Relaxed structures: P63mc InN(11-20) on P-4m2 InGaP2(100) [zincblende (110)]

2 cells of InN(11-20) on 3 of InGaP2(100), with [0001] along [001]; the film is strained by −0.2% and −2.5% in the plane and +1.5% along its normal. The learned potential PET-MAD placed the film on the substrate, for up to three pairs of terminations. DFT then relaxed up to 6 Å on each side of the interface, with the rest of the substrate held and the rest of the film rigid, and the same atoms of each slab alone.

The strained slab of P63mc InN(11-20) alone (52 In and 52 N atoms), relaxed in r2SCAN+rVV10:
104
Lattice="0 5.7092 0 -11.954 0 0 0 0 35.84" pbc="T T F"
N -11.027 1.362 7.104
N -5.05 1.362 7.104
N -8.887 4.217 7.104
N -2.911 4.217 7.104
In -9.127 0.544 7.33
In -3.149 0.544 7.33
In -10.788 3.398 7.33
In -4.811 3.398 7.33
In -5.98 0.684 8.905
In -0.003 0.684 8.905
N -7.995 1.384 8.942
N -2.018 1.384 8.942
In -7.958 3.539 8.905
In -1.981 3.539 8.905
N -11.919 4.239 8.942
N -5.942 4.239 8.942
N -10.988 1.376 10.73
N -5.011 1.376 10.73
In -10.957 3.535 10.75
In -4.98 3.535 10.75
N -8.925 4.231 10.73
N -2.948 4.231 10.73
In -8.956 0.681 10.75
In -2.979 0.681 10.75
In -11.936 0.69 12.529
In -5.959 0.69 12.529
N -7.987 1.384 12.529
N -2.01 1.384 12.529
In -7.979 3.545 12.529
In -2.002 3.545 12.529
N -11.924 4.239 12.529
N -5.947 4.239 12.529
In -8.947 0.69 14.326
In -2.97 0.69 14.326
N -10.976 1.384 14.326
N -4.999 1.384 14.326
In -10.967 3.545 14.326
In -4.99 3.545 14.326
N -8.936 4.239 14.326
N -2.959 4.239 14.326
In -11.936 0.69 16.123
In -5.959 0.69 16.123
N -7.987 1.384 16.123
N -2.01 1.384 16.123
In -7.979 3.545 16.123
In -2.002 3.545 16.123
N -11.924 4.239 16.123
N -5.947 4.239 16.123
In -8.947 0.69 17.921
In -2.97 0.69 17.921
N -10.976 1.384 17.921
N -4.999 1.384 17.921
In -10.967 3.545 17.921
In -4.99 3.545 17.921
N -8.936 4.239 17.92
N -2.959 4.239 17.92
In -11.936 0.69 19.718
In -5.959 0.69 19.718
N -7.987 1.384 19.718
N -2.01 1.384 19.718
In -7.979 3.545 19.718
In -2.002 3.545 19.718
N -11.924 4.239 19.718
N -5.947 4.239 19.718
In -8.947 0.69 21.515
In -2.97 0.69 21.515
N -10.976 1.384 21.515
N -4.999 1.384 21.515
In -10.967 3.545 21.515
In -4.99 3.545 21.515
N -8.936 4.239 21.515
N -2.959 4.239 21.515
In -11.936 0.69 23.312
In -5.959 0.69 23.312
N -7.987 1.384 23.312
N -2.01 1.384 23.312
In -7.979 3.545 23.312
In -2.002 3.545 23.312
N -11.924 4.239 23.312
N -5.947 4.239 23.312
In -8.958 0.679 25.082
In -2.981 0.679 25.082
N -10.989 1.375 25.117
N -5.011 1.375 25.117
In -10.956 3.534 25.082
In -4.979 3.534 25.082
N -8.925 4.23 25.117
N -2.949 4.23 25.117
In -5.986 0.685 26.937
In -0.009 0.685 26.937
N -8 1.384 26.896
N -2.023 1.384 26.896
In -7.952 3.54 26.938
In -1.975 3.54 26.938
N -11.916 4.239 26.897
N -5.939 4.239 26.897
In -9.145 0.542 28.486
In -3.168 0.542 28.486
In -10.771 3.394 28.486
In -4.794 3.394 28.486
N -11.034 1.371 28.738
N -5.057 1.371 28.738
N -8.883 4.227 28.737
N -2.906 4.227 28.737

The interface (18 Ga, 70 In, 52 N and 36 P atoms), relaxed in r2SCAN+rVV10:
176
Lattice="0 5.7092 0 -11.954 0 0 0 0 60.48" pbc="T T F"
P -7.974 1.449 7.293
P -3.989 1.449 7.293
P -0.005 1.449 7.293
Ga -9.965 2.497 7.988
Ga -5.981 2.497 7.988
Ga -1.996 2.497 7.988
In -11.952 0.016 9.43
In -7.968 0.016 9.43
In -3.983 0.016 9.43
P -9.962 4.179 9.605
P -5.977 4.179 9.605
P -1.992 4.179 9.605
P -11.952 1.523 11.514
P -7.968 1.523 11.514
P -3.983 1.523 11.514
Ga -9.959 2.837 11.579
Ga -5.975 2.837 11.579
Ga -1.99 2.837 11.579
In -7.969 0 13.537
In -3.985 0 13.537
In 0 0 13.537
P -9.962 4.161 13.537
P -5.977 4.161 13.537
P -1.992 4.161 13.537
P -7.969 1.548 15.53
P -3.985 1.548 15.53
P 0 1.548 15.53
Ga -9.962 2.855 15.53
Ga -5.977 2.855 15.53
Ga -1.992 2.855 15.53
In -7.969 0 17.522
In -3.985 0 17.522
In 0 0 17.522
P -9.962 4.161 17.522
P -5.977 4.161 17.522
P -1.992 4.161 17.522
P -7.969 1.548 19.514
P -3.985 1.548 19.514
P 0 1.548 19.514
Ga -9.962 2.855 19.514
Ga -5.977 2.855 19.514
Ga -1.992 2.855 19.514
In -7.969 0 21.506
In -3.985 0 21.506
In 0 0 21.506
P -9.962 4.161 21.506
P -5.977 4.161 21.506
P -1.992 4.161 21.506
P -7.969 1.548 23.499
P -3.985 1.548 23.499
P 0 1.548 23.499
Ga -9.962 2.855 23.499
Ga -5.977 2.855 23.499
Ga -1.992 2.855 23.499
P -6.018 4.17 25.434
P -1.966 4.204 25.444
In -11.903 0.024 25.511
In -4.001 5.677 25.454
In -8.005 0.036 25.553
P -9.951 4.148 25.561
P -3.982 1.554 27.383
Ga -6.04 2.808 27.359
Ga -1.988 2.85 27.366
P -11.913 1.654 27.479
P -8.034 1.542 27.623
Ga -9.922 2.97 27.661
P -6.004 4.155 29.197
In -3.913 5.638 29.31
In -0.276 0.102 29.381
P -1.975 3.991 29.398
In -7.678 0.209 29.779
P -9.986 4.434 29.82
N -0.51 0.954 31.448
N -10.531 3.819 31.409
N -6.739 1.052 31.537
In -0.704 3.09 31.459
In -6.356 3.161 31.554
In -4.544 0.46 31.802
In -10.559 0.273 31.961
N -4.641 4.114 32.171
In -1.515 0.292 33.345
In -9.47 3.154 33.338
N -7.497 3.851 33.322
In -7.423 0.283 33.407
N -1.36 3.848 33.354
N -9.458 1.015 33.51
N -3.461 1.095 33.536
In -3.44 3.226 33.546
N -6.492 1.022 35.188
N -0.513 0.978 35.152
In -0.476 3.141 35.201
In -6.481 3.19 35.151
N -10.401 3.835 35.167
In -10.45 0.277 35.288
In -4.462 0.31 35.253
N -4.465 3.885 35.321
In -7.414 0.304 37.008
In -1.437 0.304 37.008
N -9.443 0.998 37.008
N -3.466 0.998 37.008
In -9.434 3.159 37.008
In -3.457 3.159 37.008
N -7.402 3.852 37.008
N -1.425 3.852 37.008
In -10.403 0.304 38.805
In -4.426 0.304 38.805
N -6.454 0.998 38.805
N -0.477 0.998 38.805
In -6.446 3.159 38.805
In -0.469 3.159 38.805
N -10.391 3.852 38.805
N -4.414 3.852 38.805
In -7.414 0.304 40.602
In -1.437 0.304 40.602
N -9.443 0.998 40.602
N -3.466 0.998 40.602
In -9.434 3.159 40.602
In -3.457 3.159 40.602
N -7.402 3.852 40.602
N -1.425 3.852 40.602
In -10.403 0.304 42.4
In -4.426 0.304 42.4
N -6.454 0.998 42.4
N -0.477 0.998 42.4
In -6.446 3.159 42.399
In -0.469 3.159 42.399
N -10.391 3.852 42.399
N -4.414 3.852 42.399
In -7.414 0.304 44.197
In -1.437 0.304 44.197
N -9.443 0.998 44.197
N -3.466 0.998 44.197
In -9.434 3.159 44.197
In -3.457 3.159 44.197
N -7.402 3.852 44.196
N -1.425 3.852 44.196
In -10.403 0.304 45.994
In -4.426 0.304 45.994
N -6.454 0.998 45.994
N -0.477 0.998 45.994
In -6.446 3.159 45.994
In -0.469 3.159 45.994
N -10.391 3.852 45.994
N -4.414 3.852 45.994
In -7.414 0.304 47.791
In -1.437 0.304 47.791
N -9.443 0.998 47.791
N -3.466 0.998 47.791
In -9.434 3.159 47.791
In -3.457 3.159 47.791
N -7.402 3.852 47.791
N -1.425 3.852 47.791
In -10.414 0.293 49.561
In -4.436 0.293 49.561
N -6.467 0.988 49.596
N -0.49 0.988 49.596
In -6.434 3.148 49.561
In -0.457 3.148 49.561
N -10.381 3.844 49.596
N -4.404 3.844 49.596
In -7.441 0.299 51.416
In -1.464 0.299 51.416
N -9.456 0.998 51.375
N -3.479 0.998 51.375
In -9.408 3.154 51.417
In -3.431 3.154 51.417
N -7.394 3.853 51.376
N -1.417 3.853 51.376
In -10.601 0.155 52.965
In -4.623 0.155 52.965
In -6.249 3.008 52.965
In -0.272 3.008 52.965
N -6.512 0.985 53.217
N -0.535 0.985 53.217
N -10.338 3.841 53.216
N -4.361 3.841 53.216
